Relaxed structures from a DFT study of interstitial Cu in Al2O3 (R-3c)

They can include metastable forms and reference structures, such as a clean host or a free molecule. Learned potentials proposed many of the starting structures, and made any amorphous part.

A periodic cell (Al76CuO114, charge +1), relaxed in r2SCAN:
191
Lattice="4.7594 10.9914 -4.332 7.1392 -9.6175 -4.332 -11.8986 -1.3739 -4.332" pbc="T T T"
O -0.729 -1.484 -11.913
O 1.649 0.107 -11.914
O -0.926 1.372 -11.911
Al -0.004 -0.003 -11.074
Al 0.003 -2.746 -10.585
Al -2.383 1.372 -10.59
Al 2.378 1.357 -10.601
O -4.026 -1.265 -9.75
O 0.726 1.258 -9.759
O 3.13 2.859 -9.8
O 0.91 4.103 -9.799
O -1.647 -5.375 -9.724
O -3.838 -4.114 -9.746
O 0.925 -4.121 -9.748
O -1.65 -2.856 -9.745
O 3.104 -2.857 -9.744
O 0.728 -1.264 -9.746
O 5.487 -1.262 -9.745
O -1.46 0 -9.746
O 3.3 0.003 -9.74
O -4.033 1.261 -9.749
O 5.492 1.258 -9.747
O -1.657 2.858 -9.747
O -3.837 4.122 -9.745
O -1.648 5.383 -9.74
Al -4.772 -5.483 -8.908
Al 0.017 -5.492 -8.908
Al -2.381 -1.371 -8.906
Al 2.376 -1.376 -8.904
Al 7.138 -1.37 -8.906
Al -4.756 2.746 -8.906
Al -0.02 2.73 -8.921
Al 4.784 2.74 -8.921
Al -2.38 6.873 -8.904
Al 2.379 4.122 -8.681
Al -4.777 -8.248 -8.419
Al -2.375 -4.105 -8.419
Al 2.381 -4.12 -8.421
Al -4.76 -0.004 -8.423
Al -0.006 -0.009 -8.427
Al 4.76 -0.004 -8.421
Al 9.521 0.001 -8.423
Al -2.384 4.123 -8.421
Al -4.759 8.24 -8.421
O -0.922 -9.625 -7.581
O -3.113 -8.365 -7.603
O -5.496 -6.755 -7.581
O -0.719 -6.758 -7.603
O -3.308 -5.487 -7.603
O 1.461 -5.495 -7.582
O -5.492 -4.231 -7.582
O -0.723 -4.229 -7.581
O 4.03 -4.232 -7.581
O -3.109 -2.633 -7.579
O 1.65 -2.642 -7.577
O 6.406 -2.632 -7.581
O -5.681 -1.376 -7.581
O -0.925 -1.375 -7.581
O 3.835 -1.373 -7.578
O 8.597 -1.377 -7.587
O -3.114 -0.114 -7.583
O 1.643 -0.13 -7.583
O 6.41 -0.113 -7.582
O -5.492 1.486 -7.587
O -0.741 1.479 -7.58
O 4.03 1.497 -7.576
O 8.794 1.482 -7.583
O -3.303 2.747 -7.582
O 1.457 2.683 -7.649
O 6.228 2.74 -7.58
O -5.483 4.011 -7.581
O -0.719 4.004 -7.576
O 4.086 4.042 -7.649
O 8.791 4.008 -7.581
O -7.866 5.612 -7.568
O -3.108 5.608 -7.578
O 1.595 5.639 -7.649
O -5.68 6.869 -7.581
O -0.934 6.885 -7.583
O -3.114 8.135 -7.577
Al -2.38 -6.87 -6.858
Al -7.142 -6.872 -6.74
Al 2.383 -6.872 -6.742
Al -4.76 -2.744 -6.742
Al -0.001 -2.745 -6.74
Al 4.756 -2.747 -6.737
Al 9.52 -2.732 -6.726
Al 2.381 1.318 -6.744
Al -7.126 1.364 -6.726
Al -2.399 1.365 -6.742
Al 7.155 1.362 -6.742
Al -4.758 5.497 -6.737
Al -0.05 5.521 -6.744
Al 4.806 5.525 -6.744
Al -2.378 9.616 -6.74
Cu 2.378 4.121 -6.498
Al 2.382 -9.619 -6.258
Al -4.774 -5.487 -6.269
Al 0.014 -5.489 -6.269
Al 4.755 -5.494 -6.253
Al -7.139 -1.378 -6.253
Al -2.381 -1.371 -6.258
Al 2.377 -1.395 -6.253
Al 7.136 -1.373 -6.255
Al -4.758 2.749 -6.255
Al -0.048 2.718 -6.251
Al 4.808 2.722 -6.251
Al -2.397 6.881 -6.253
Al 2.377 6.925 -6.251
Al 7.157 6.878 -6.253
Al -9.519 2.748 -6.137
O -1.662 -5.588 -5.468
O 3.108 -8.134 -5.414
O 0.927 -6.87 -5.427
O 5.677 -6.871 -5.413
O 3.11 -5.607 -5.414
O 7.857 -5.608 -5.392
O -8.786 -4.008 -5.412
O -4.034 -4.006 -5.427
O 0.726 -4.013 -5.408
O 5.485 -4.008 -5.416
O 3.301 -2.753 -5.412
O -6.218 -2.747 -5.414
O -1.457 -2.743 -5.415
O -8.791 -1.489 -5.416
O -4.03 -1.485 -5.414
O 0.728 -1.487 -5.413
O 5.487 -1.488 -5.415
O -6.408 0.108 -5.413
O -1.651 0.113 -5.417
O 3.107 0.098 -5.415
O -8.592 1.365 -5.392
O -3.843 1.371 -5.418
O 0.932 1.38 -5.419
O 5.693 1.358 -5.413
O -6.404 2.633 -5.414
O -1.671 2.634 -5.412
O -4.033 4.235 -5.415
O 5.477 4.239 -5.419
O -1.47 5.503 -5.415
O 0.728 6.746 -5.419
O 5.5 6.764 -5.415
O 3.115 8.373 -5.413
O 0.923 9.616 -5.417
O 3.164 2.604 -5.346
O 0.672 4.201 -5.346
O 3.301 5.56 -5.347
Al 4.757 -8.246 -4.574
Al -2.386 -4.097 -4.589
Al 2.382 -4.124 -4.572
Al -9.525 -0.017 -4.576
Al -4.757 -0.001 -4.574
Al -0.003 -0.003 -4.574
Al 4.763 -0.01 -4.568
Al -2.391 4.122 -4.568
Al 4.765 8.252 -4.568
Al 2.379 4.122 -4.314
Al 2.389 -6.871 -4.095
Al -4.764 -2.739 -4.095
Al 0.002 -2.746 -4.089
Al 4.756 -2.748 -4.089
Al 2.385 1.349 -4.074
Al -7.128 1.361 -4.087
Al -2.383 1.375 -4.091
Al -0.025 5.503 -4.074
Al 4.778 5.513 -4.074
O 1.67 -5.382 -3.251
O -3.302 0.005 -3.251
O -0.727 1.265 -3.255
O -0.933 -4.128 -3.244
O 3.842 -4.119 -3.245
O 1.65 -2.861 -3.246
O -3.108 -2.846 -3.248
O -5.488 -1.261 -3.249
O -0.729 -1.262 -3.25
O 4.029 -1.264 -3.249
O 1.456 -0.006 -3.249
O -5.486 1.26 -3.247
O 4.033 1.258 -3.236
O 1.661 2.84 -3.196
O -3.111 2.859 -3.249
O -0.928 4.121 -3.236
O 3.848 4.141 -3.196
O 1.628 5.384 -3.196
Al -2.378 -1.354 -2.41
Al 2.379 -1.377 -2.405
Al -0.015 2.74 -2.394
Al 0 -0.003 -1.923
O 0.924 -1.374 -1.083
O -1.651 -0.106 -1.086
O 0.722 1.481 -1.082

A periodic cell (Al152CuO228, charge +3, net moment 2 μB), relaxed in r2SCAN:
381
Lattice="4.7594 8.2436 12.996 -4.7594 8.2436 -12.996 -11.8986 6.8697 8.664" pbc="T T T"
Al -4.761 8.244 -11.053
Al -7.143 9.614 -10.572
O -4.028 6.979 -9.741
O -4.029 9.508 -9.74
Al -9.517 10.99 -8.906
Al -4.761 8.243 -8.413
O -3.107 5.605 -7.58
O -3.108 8.13 -7.579
O -5.487 9.731 -7.579
O -8.062 10.994 -7.582
O -3.3 10.993 -7.579
O -10.247 12.259 -7.583
Al -7.14 9.618 -6.744
Al -2.385 6.873 -6.256
Al -9.516 10.995 -6.26
Al -4.761 10.984 -6.256
O -4.029 6.755 -5.414
O -6.409 8.355 -5.415
O -8.593 9.621 -5.421
O -3.834 9.618 -5.414
O -6.407 10.883 -5.416
O -8.79 12.479 -5.416
O -4.025 12.484 -5.424
O -10.976 13.741 -5.416
Al -2.389 4.142 -4.566
Al -4.76 8.244 -4.576
Al -2.394 12.345 -4.564
Al -11.892 12.371 -4.578
Al -7.142 12.363 -4.576
Al -4.763 5.5 -4.09
Al -7.133 9.62 -4.096
Al -2.383 9.609 -4.086
Al -14.274 13.738 -4.061
Al -9.514 13.744 -4.091
Al -4.767 13.731 -4.079
O -3.108 5.386 -3.251
O -8.059 8.242 -3.251
O -10.243 9.512 -3.261
O -7.865 11.102 -3.251
O -10.44 12.371 -3.254
O -3.101 13.628 -3.254
O -5.488 6.98 -3.25
O -3.304 8.242 -3.249
O -5.489 9.504 -3.248
O -3.112 11.101 -3.249
O -5.679 12.363 -3.249
O -12.624 13.63 -3.244
O -7.865 13.629 -3.25
O -15.007 15.227 -3.239
O -10.246 15.227 -3.249
Al -7.131 6.868 -2.423
Al -2.385 6.873 -2.407
Al -9.511 11.003 -2.424
Al -4.764 10.987 -2.406
Al -11.892 15.12 -2.406
Al -7.14 15.112 -2.405
Al -2.401 15.098 -2.369
Al -2.388 4.13 -1.911
Al -4.759 8.245 -1.927
Al -11.896 12.383 -1.934
Al -7.135 12.37 -1.925
Al -2.388 12.354 -1.907
Al -14.28 16.487 -1.912
O -1.461 2.753 -1.071
O -4.037 4.011 -1.08
O -1.653 5.606 -1.084
O -3.842 6.869 -1.084
O -6.419 8.13 -1.088
O -1.653 8.13 -1.083
O -8.798 9.729 -1.077
O -4.034 9.729 -1.082
O -10.966 11.012 -1.091
O -6.22 10.994 -1.083
O -1.459 10.987 -1.078
O -13.543 12.244 -1.078
O -8.787 12.256 -1.083
O -4.034 12.255 -1.081
O -1.656 13.845 -1.07
O -11.167 13.855 -1.083
O -6.41 13.853 -1.084
O -13.354 15.116 -1.08
O -8.595 15.115 -1.082
O -3.84 15.115 -1.08
O -11.166 16.379 -1.082
Al -7.132 9.626 -0.253
Al -4.759 5.498 -0.243
Al -2.385 9.613 -0.241
Al -14.278 13.744 -0.241
Al -9.516 13.748 -0.245
Al -4.766 13.737 -0.236
Al -7.123 6.878 0.225
Al -2.385 6.87 0.241
Al -9.505 11.012 0.232
Al -4.757 10.994 0.244
Al -0.007 10.986 0.246
Al -11.897 15.114 0.24
Al -7.139 15.114 0.244
Al -0.003 2.752 0.272
Al -2.389 15.11 0.276
O -0.924 1.373 1.093
O -3.115 2.638 1.086
O -5.492 4.237 1.078
O -0.732 4.235 1.088
O -3.306 5.496 1.082
O -5.492 6.76 1.082
O -0.733 6.755 1.079
O -7.857 8.356 1.075
O -3.109 8.354 1.084
O -10.47 9.609 1.087
O -5.683 9.618 1.083
O -0.923 9.616 1.085
O -12.631 10.855 1.081
O -7.874 10.873 1.092
O -3.109 10.879 1.085
O -10.253 12.473 1.082
O -5.492 12.475 1.084
O -0.727 12.472 1.09
O -12.822 13.74 1.079
O -8.065 13.739 1.083
O -3.306 13.736 1.089
O -10.25 15.003 1.084
O -5.49 15.002 1.083
O -0.728 15.001 1.093
O -12.627 16.599 1.084
O -7.87 16.603 1.082
O -3.115 16.601 1.095
O -10.445 17.871 1.093
Al -2.389 4.122 1.928
Al -4.755 8.243 1.923
Al -0.014 8.241 1.911
Al -9.444 8.315 1.917
Al -11.896 12.399 1.922
Al -7.138 12.373 1.924
Al -2.383 12.362 1.929
Al -14.283 16.483 1.925
Al -9.514 16.484 1.924
Al -4.765 16.487 1.929
Al -4.757 5.5 2.407
Al -0.017 5.487 2.399
Al -7.108 9.634 2.408
Al -2.386 9.618 2.408
Al -11.922 9.717 2.413
Al -9.515 13.744 2.407
Al -4.759 13.739 2.412
Al -0.001 13.739 2.421
Al -11.902 17.828 2.41
Al -7.138 17.856 2.409
O -1.653 2.861 3.25
O -3.843 4.124 3.247
O -6.422 5.387 3.239
O -1.656 5.384 3.248
O -8.813 7.002 3.244
O -4.036 6.983 3.249
O 0.706 6.979 3.242
O -6.225 8.247 3.248
O -4.034 9.505 3.249
O -13.352 12.356 3.239
O -8.599 12.364 3.248
O 0.929 12.357 3.25
O -11.17 13.628 3.248
O -6.412 13.626 3.247
O -13.548 15.224 3.248
O -8.791 15.227 3.247
O -6.219 16.488 3.247
O -8.792 17.753 3.248
O 0.928 4.132 3.254
O -11.078 8.225 3.257
O -1.462 8.244 3.251
O -8.814 9.498 3.25
O 0.734 9.499 3.256
O -11.164 11.113 3.255
O -6.411 11.105 3.254
O -1.652 11.099 3.251
O -3.837 12.364 3.251
O -1.649 13.625 3.253
O -4.032 15.224 3.25
O -10.976 16.487 3.254
O -1.456 16.486 3.255
O -13.545 17.754 3.25
O -4.034 17.751 3.252
O -11.166 19.372 3.251
Al -0.006 2.745 4.091
Al -7.116 6.87 4.098
Al -2.387 6.865 4.088
Al -9.514 11.011 4.102
Al -4.755 10.993 4.092
Al -0.011 10.991 4.082
Al -11.901 15.113 4.093
Al -7.138 15.114 4.081
Al -2.382 15.112 4.091
Al -9.505 19.223 4.103
Al -2.385 4.121 4.572
Al -4.752 8.248 4.576
Al -0.024 8.244 4.566
Al -9.46 8.251 4.624
Al -11.904 12.373 4.581
Al -7.134 12.368 4.573
Al -2.382 12.367 4.574
Al -9.519 16.483 4.574
Al -4.757 16.489 4.573
Al -11.924 20.554 4.626
O -0.728 4.009 5.41
O -7.873 5.615 5.408
O -3.105 5.609 5.415
O 1.675 5.616 5.414
O -5.678 6.869 5.413
O -0.914 6.867 5.416
O -7.846 8.135 5.423
O -3.103 8.131 5.415
O 1.674 8.111 5.421
O -10.266 9.706 5.402
O -5.484 9.729 5.416
O -0.718 9.727 5.425
O -12.824 10.983 5.408
O -8.067 10.982 5.41
O -3.296 10.99 5.417
O 1.453 11 5.409
O -10.252 12.245 5.414
O -5.487 12.253 5.415
O -0.727 12.252 5.416
O -12.632 13.848 5.414
O -7.87 13.849 5.409
O -3.106 13.85 5.412
O -10.444 15.111 5.413
O -5.684 15.115 5.409
O -0.921 15.112 5.417
O -12.63 16.371 5.415
O -7.871 16.378 5.41
O -3.108 16.376 5.414
O -10.255 17.983 5.41
O -5.491 17.976 5.412
O -12.831 19.215 5.423
O -8.069 19.244 5.414
O -10.259 20.525 5.402
O -10.418 6.9 5.484
Al -9.518 13.739 6.244
Al -4.756 13.743 6.241
Al -7.138 17.861 6.243
Al -4.754 5.495 6.257
Al -0.031 5.479 6.256
Al -11.903 9.642 6.293
Al -7.123 9.626 6.265
Al -2.383 9.614 6.258
Al 2.282 9.645 6.251
Al -0.001 13.745 6.255
Al -11.901 17.844 6.267
Al 2.305 6.799 6.747
Al -2.384 6.871 6.741
Al -9.514 10.993 6.747
Al -4.75 10.992 6.737
Al -0.026 11.009 6.741
Al -11.905 15.107 6.738
Al -7.138 15.114 6.721
Al -2.375 15.114 6.735
Al -9.521 19.23 6.748
Al -7.126 6.873 6.753
O -1.457 5.496 7.581
O -8.784 6.758 7.593
O -4.03 6.76 7.581
O 0.718 6.757 7.59
O -11.164 8.368 7.62
O -6.407 8.359 7.585
O -1.647 8.354 7.582
O -8.598 9.617 7.58
O -3.834 9.618 7.582
O 0.943 9.6 7.584
O -11.168 10.88 7.582
O -6.408 10.879 7.576
O -1.648 10.876 7.586
O -8.792 12.474 7.57
O -4.025 12.476 7.578
O 0.732 12.469 7.581
O -10.98 13.734 7.575
O -6.216 13.74 7.571
O -1.454 13.736 7.581
O -8.791 15 7.571
O -4.025 15 7.57
O -11.173 16.597 7.576
O -6.411 16.6 7.571
O -8.599 17.865 7.57
O -11.172 19.125 7.58
O -6.412 19.129 7.575
O -8.791 20.719 7.582
O -10.968 21.971 7.621
Al -9.499 8.249 8.447
Al -4.754 8.244 8.423
Al -0.017 8.236 8.439
Al -11.907 12.367 8.419
Al -7.137 12.362 8.393
Al -2.376 12.365 8.418
Al -9.524 16.489 8.393
Al -4.751 16.491 8.388
Al -11.906 20.589 8.448
Al -7.131 9.617 8.909
Al -2.38 9.616 8.907
Al -9.539 13.734 8.882
Al -4.744 13.727 8.878
Al -7.132 17.881 8.881
Al 2.344 9.664 8.957
O -3.298 8.245 9.749
O 1.487 8.238 9.734
O -5.486 9.508 9.748
O -0.716 9.504 9.744
O -7.87 11.104 9.746
O -3.103 11.102 9.745
O -10.441 12.366 9.748
O -5.679 12.361 9.735
O -0.921 12.367 9.748
O -7.874 13.615 9.708
O -3.111 13.629 9.749
O -10.255 15.225 9.735
O -5.473 15.227 9.707
O -8.07 16.499 9.708
O -10.247 17.751 9.746
O -7.867 19.346 9.748
O -0.72 6.983 9.752
O -8.058 8.249 9.753
O -10.246 9.509 9.758
O 1.639 11.12 9.755
O -10.439 20.606 9.758
Al -7.138 15.114 10.383
Al -9.524 10.991 10.581
Al -4.751 10.984 10.575
Al -0.011 10.996 10.601
Al -9.517 19.24 10.58
Al -7.136 12.342 11.036
Al -9.543 16.496 11.036
Al -4.738 16.503 11.033
Al -4.755 8.241 11.071
Al -0.009 8.245 11.087
Al -2.369 12.361 11.06
O -6.373 13.847 11.843
O -8.62 15.083 11.844
O -6.425 16.411 11.843
O -1.652 8.134 11.914
O -8.786 9.739 11.914
O -4.031 9.728 11.915
O 0.731 9.729 11.911
O -6.214 11.001 11.92
O -1.459 10.99 11.912
O -4.019 12.237 11.905
O -8.772 12.277 11.927
O -1.664 13.853 11.916
O -3.868 15.119 11.926
O -8.779 17.945 11.926
O 3.093 8.13 11.953
Al -7.135 9.611 12.747
Al -9.579 13.733 12.704
Al -4.725 13.693 12.703
Al -7.114 17.917 12.702
Al -2.377 9.614 12.755
Al 2.364 9.63 12.782
Al -7.14 15.114 12.873
Al -9.524 10.972 13.226
Al -4.75 10.972 13.23
Al -0.004 10.992 13.243
Al -9.533 19.247 13.225
O -0.926 9.621 14.079
O -7.874 10.871 14.073
O -3.112 10.888 14.079
O -5.483 12.508 14.084
O -7.96 13.758 14.071
O -3.323 13.757 14.076
O -5.556 15.081 14.071
O -7.902 16.502 14.071
Al -7.116 12.267 14.915
Al -2.354 12.348 14.919
Cu -7.139 15.113 15.162
Al -4.663 13.712 15.41
O -1.653 11.105 16.244
O -8.569 12.375 16.241
O -8.795 17.719 16.24
O -3.833 12.357 16.251
O -6.376 13.725 16.253
O -8.723 15.146 16.253
Al -7.139 15.112 17.451
Al -2.37 12.366 17.578
O -7.854 13.816 18.482
O -7.905 16.38 18.481
Al -4.736 13.731 19.288
Al -7.141 15.113 19.942

A periodic cell (Al152CuO228, charge +2, net moment 1 μB), relaxed in r2SCAN:
381
Lattice="4.7594 8.2436 12.996 -4.7594 8.2436 -12.996 -11.8986 6.8697 8.664" pbc="T T T"
Al -4.762 8.244 -11.055
Al -7.143 9.615 -10.576
O -4.03 6.98 -9.741
O -4.032 9.506 -9.741
Al -9.518 10.99 -8.906
Al -4.762 8.242 -8.414
O -3.109 5.608 -7.578
O -3.11 8.131 -7.578
O -5.49 9.728 -7.578
O -8.063 10.993 -7.581
O -3.304 10.988 -7.58
O -10.248 12.258 -7.581
Al -7.141 9.617 -6.742
Al -2.385 6.872 -6.254
Al -9.517 10.994 -6.259
Al -4.761 10.985 -6.254
O -4.031 6.756 -5.412
O -6.41 8.354 -5.413
O -8.595 9.62 -5.419
O -3.837 9.617 -5.413
O -6.409 10.881 -5.414
O -8.79 12.478 -5.415
O -4.027 12.48 -5.42
O -10.976 13.741 -5.414
Al -2.384 4.137 -4.568
Al -4.761 8.244 -4.573
Al -11.893 12.37 -4.574
Al -7.141 12.363 -4.574
Al -2.385 12.354 -4.569
Al -4.762 5.499 -4.089
Al -7.136 9.619 -4.092
Al -2.383 9.613 -4.088
Al -14.274 13.737 -4.062
Al -9.515 13.742 -4.089
Al -4.762 13.733 -4.085
O -10.245 9.509 -3.259
O -3.101 13.631 -3.254
O -3.109 5.385 -3.249
O -5.49 6.98 -3.247
O -8.062 8.241 -3.249
O -3.305 8.243 -3.248
O -5.49 9.505 -3.247
O -7.867 11.101 -3.248
O -3.11 11.103 -3.249
O -10.44 12.368 -3.249
O -5.68 12.364 -3.249
O -12.624 13.628 -3.241
O -7.865 13.628 -3.25
O -15.007 15.226 -3.238
O -10.245 15.226 -3.248
Al -7.136 6.868 -2.415
Al -2.384 6.873 -2.407
Al -9.515 10.997 -2.416
Al -4.762 10.989 -2.407
Al -11.893 15.117 -2.405
Al -7.137 15.112 -2.407
Al -2.393 15.103 -2.379
Al -2.386 4.129 -1.914
Al -4.762 8.245 -1.924
Al -11.897 12.374 -1.927
Al -7.138 12.368 -1.925
Al -2.384 12.36 -1.915
Al -14.28 16.485 -1.914
O -1.461 2.753 -1.072
O -4.036 4.012 -1.081
O -1.654 5.608 -1.083
O -3.843 6.87 -1.083
O -6.42 8.131 -1.084
O -1.654 8.132 -1.083
O -8.798 9.727 -1.078
O -4.034 9.729 -1.082
O -10.974 10.999 -1.083
O -6.219 10.993 -1.083
O -1.459 10.99 -1.082
O -13.546 12.251 -1.078
O -8.79 12.254 -1.082
O -4.032 12.256 -1.083
O -1.654 13.848 -1.073
O -11.167 13.852 -1.081
O -6.409 13.853 -1.085
O -13.354 15.114 -1.08
O -8.594 15.114 -1.084
O -3.838 15.116 -1.083
O -11.166 16.377 -1.083
Al -4.762 5.499 -0.241
Al -7.137 9.625 -0.247
Al -2.384 9.616 -0.242
Al -14.279 13.745 -0.24
Al -9.516 13.744 -0.244
Al -4.763 13.738 -0.239
Al -7.134 6.876 0.235
Al -2.386 6.87 0.242
Al -9.514 11.003 0.237
Al -4.758 10.994 0.243
Al -0.006 10.988 0.242
Al -11.896 15.112 0.241
Al -7.138 15.114 0.242
Al -0.002 2.753 0.268
Al -2.386 15.112 0.268
O -0.924 1.375 1.093
O -3.115 2.638 1.086
O -5.494 4.237 1.08
O -0.734 4.235 1.089
O -3.307 5.497 1.083
O -5.495 6.76 1.084
O -0.734 6.756 1.08
O -7.864 8.357 1.082
O -3.11 8.354 1.083
O -10.459 9.612 1.095
O -5.683 9.618 1.083
O -0.923 9.616 1.082
O -12.63 10.874 1.089
O -7.872 10.877 1.088
O -3.109 10.88 1.083
O -10.25 12.476 1.084
O -5.49 12.476 1.082
O -0.729 12.473 1.087
O -12.823 13.742 1.082
O -8.062 13.74 1.081
O -3.304 13.737 1.087
O -10.247 15.003 1.083
O -5.489 15.003 1.081
O -0.729 15.001 1.093
O -12.627 16.593 1.085
O -7.868 16.602 1.081
O -3.114 16.601 1.093
O -10.444 17.865 1.087
Al -2.389 4.122 1.928
Al -4.757 8.243 1.924
Al -0.009 8.241 1.913
Al -9.461 8.304 1.941
Al -11.897 12.394 1.923
Al -7.138 12.373 1.923
Al -2.382 12.363 1.927
Al -14.282 16.483 1.925
Al -9.514 16.485 1.923
Al -4.764 16.487 1.927
Al -4.76 5.499 2.409
Al -0.013 5.488 2.403
Al -7.113 9.634 2.411
Al -2.383 9.618 2.407
Al -11.901 9.699 2.425
Al -9.516 13.744 2.407
Al -4.758 13.74 2.41
Al -0.001 13.74 2.419
Al -11.901 17.833 2.409
Al -7.138 17.858 2.408
O -3.844 4.124 3.248
O -6.421 5.387 3.243
O -1.656 5.384 3.25
O -8.808 6.995 3.25
O -4.035 6.982 3.25
O 0.717 6.977 3.243
O -6.222 8.246 3.25
O -1.459 8.243 3.249
O -4.032 9.505 3.249
O -1.652 11.1 3.25
O -13.354 12.362 3.246
O -8.595 12.369 3.248
O -3.836 12.365 3.249
O -11.171 13.634 3.248
O -6.409 13.629 3.247
O -13.55 15.224 3.25
O -8.789 15.226 3.246
O -4.031 15.225 3.249
O -6.218 16.489 3.246
O -8.79 17.75 3.247
O -13.547 17.751 3.249
O -11.168 19.353 3.244
O -1.656 2.86 3.251
O 0.92 4.122 3.251
O -11.006 8.287 3.32
O -8.788 9.513 3.256
O 0.732 9.502 3.251
O -11.16 11.124 3.258
O -6.406 11.108 3.251
O 0.924 12.362 3.25
O -1.65 13.626 3.252
O -10.975 16.485 3.251
O -1.458 16.486 3.255
O -4.033 17.751 3.252
Al -0.009 2.744 4.092
Al -7.127 6.872 4.098
Al -2.384 6.867 4.089
Al -9.51 11.014 4.104
Al -4.754 10.993 4.091
Al -0.008 10.993 4.083
Al -11.901 15.115 4.091
Al -7.137 15.115 4.082
Al -2.382 15.112 4.091
Al -9.51 19.221 4.1
Al -2.386 4.121 4.574
Al -4.755 8.246 4.575
Al -0.012 8.241 4.566
Al -9.486 8.267 4.612
Al -11.9 12.374 4.58
Al -7.131 12.37 4.572
Al -2.381 12.367 4.574
Al -9.519 16.482 4.572
Al -4.758 16.489 4.573
Al -11.902 20.578 4.598
O -0.734 4.005 5.413
O -7.872 5.612 5.413
O -3.107 5.608 5.415
O 1.648 5.6 5.409
O -5.68 6.87 5.415
O -0.918 6.868 5.414
O -7.856 8.137 5.421
O -3.105 8.131 5.415
O 1.668 8.119 5.415
O -10.251 9.73 5.429
O -5.484 9.73 5.415
O -0.719 9.726 5.421
O -12.821 10.987 5.411
O -8.06 10.992 5.414
O -3.296 10.99 5.416
O 1.45 11.006 5.408
O -10.249 12.255 5.415
O -5.484 12.254 5.414
O -0.73 12.253 5.417
O -12.631 13.85 5.415
O -7.867 13.851 5.409
O -3.106 13.85 5.413
O -10.443 15.113 5.413
O -5.682 15.115 5.41
O -0.922 15.112 5.418
O -12.63 16.375 5.413
O -7.869 16.377 5.409
O -3.108 16.376 5.415
O -10.252 17.976 5.41
O -5.49 17.975 5.413
O -12.823 19.228 5.415
O -8.063 19.239 5.414
O -10.25 20.508 5.42
O -10.415 6.898 5.493
Al -9.517 13.742 6.246
Al -4.756 13.742 6.244
Al -7.139 17.861 6.246
Al -4.756 5.496 6.257
Al -0.027 5.48 6.254
Al -11.899 9.641 6.289
Al -7.127 9.625 6.262
Al -2.38 9.614 6.256
Al -0.001 13.743 6.256
Al -11.901 17.853 6.259
Al 2.322 6.809 6.723
Al -2.382 6.871 6.74
Al -9.516 10.993 6.747
Al -4.751 10.991 6.736
Al -0.017 11.004 6.74
Al -11.904 15.11 6.737
Al -7.137 15.114 6.723
Al -2.375 15.114 6.737
Al -9.521 19.233 6.745
Al -7.13 6.873 6.751
O -1.457 5.496 7.581
O -8.782 6.757 7.597
O -4.029 6.759 7.581
O 0.724 6.757 7.582
O -11.166 8.367 7.619
O -6.406 8.358 7.584
O -1.645 8.354 7.581
O -8.594 9.618 7.584
O -3.832 9.617 7.581
O 0.947 9.605 7.577
O -11.171 10.883 7.587
O -6.405 10.879 7.575
O -1.646 10.877 7.585
O -8.792 12.475 7.572
O -4.024 12.475 7.579
O 0.732 12.471 7.582
O -10.981 13.737 7.576
O -6.215 13.739 7.571
O -1.455 13.737 7.582
O -8.791 15.001 7.57
O -4.025 15 7.572
O -11.174 16.599 7.574
O -6.41 16.6 7.572
O -8.599 17.865 7.57
O -11.172 19.123 7.582
O -6.411 19.128 7.577
O -8.788 20.719 7.586
O -10.968 21.973 7.62
Al -9.501 8.249 8.443
Al -4.754 8.243 8.422
Al -0.006 8.238 8.429
Al -11.906 12.368 8.422
Al -7.138 12.361 8.396
Al -2.375 12.364 8.42
Al -9.524 16.489 8.395
Al -4.753 16.489 8.396
Al -11.904 20.592 8.443
Al -7.132 9.615 8.906
Al -2.377 9.615 8.906
Al 2.36 9.654 8.938
Al -9.537 13.735 8.885
Al -4.747 13.728 8.883
Al -7.134 17.878 8.885
O -0.719 6.983 9.748
O -3.296 8.244 9.747
O 1.486 8.241 9.733
O -5.485 9.506 9.747
O -0.716 9.505 9.742
O -7.868 11.101 9.741
O -3.103 11.102 9.746
O -10.444 12.365 9.744
O -5.679 12.36 9.736
O -0.921 12.367 9.749
O -7.873 13.616 9.709
O -3.111 13.628 9.75
O -10.256 15.226 9.731
O -5.477 15.225 9.711
O -8.07 16.498 9.708
O -10.25 17.751 9.742
O -7.867 19.347 9.747
O -8.058 8.247 9.752
O -10.246 9.508 9.756
O 1.645 11.114 9.751
O -10.44 20.606 9.758
Al -7.14 15.114 10.413
Al -9.522 10.991 10.581
Al -4.754 10.985 10.578
Al -0.007 10.995 10.596
Al -9.517 19.237 10.584
Al -7.139 12.342 11.039
Al -9.541 16.498 11.037
Al -4.747 16.498 11.044
Al -4.755 8.24 11.071
Al -0.004 8.246 11.079
Al -2.374 12.362 11.064
O -8.623 15.085 11.835
O -6.427 16.397 11.85
O -1.65 8.134 11.911
O 3.097 8.132 11.95
O -8.789 9.729 11.913
O -4.031 9.728 11.913
O 0.731 9.729 11.911
O -6.217 10.997 11.917
O -1.459 10.99 11.911
O -4.025 12.243 11.909
O -8.787 12.253 11.899
O -6.384 13.848 11.85
O -1.664 13.852 11.918
O -3.866 15.116 11.927
O -8.789 17.963 11.909
Al -7.138 9.609 12.748
Al -9.552 13.716 12.717
Al -4.74 13.704 12.723
Al -7.136 17.893 12.73
Al -2.378 9.614 12.754
Al 2.367 9.63 12.777
Al -7.166 15.109 12.912
Al -9.529 10.969 13.225
Al -4.755 10.976 13.232
Al -0.005 10.993 13.241
Al -9.528 19.25 13.228
O -8.032 13.696 14.008
O -7.911 16.572 14.024
O -0.925 9.62 14.078
O -7.878 10.86 14.07
O -3.112 10.887 14.078
O -5.491 12.5 14.083
O -3.327 13.753 14.083
O -5.556 15.062 14.088
Al -7.137 12.284 14.903
Al -2.363 12.353 14.921
Al -9.586 16.52 14.897
Cu -7.139 15.113 15.162
Al -4.693 13.707 15.427
O -1.65 11.104 16.243
O -8.579 12.372 16.233
O -8.723 15.165 16.236
O -8.788 17.727 16.242
O -3.83 12.351 16.252
O -6.368 13.655 16.3
Al -7.113 15.118 17.412
Al -2.372 12.365 17.577
O -7.851 13.83 18.474
O -7.894 16.379 18.474
Al -4.738 13.729 19.287
Al -7.138 15.112 19.911
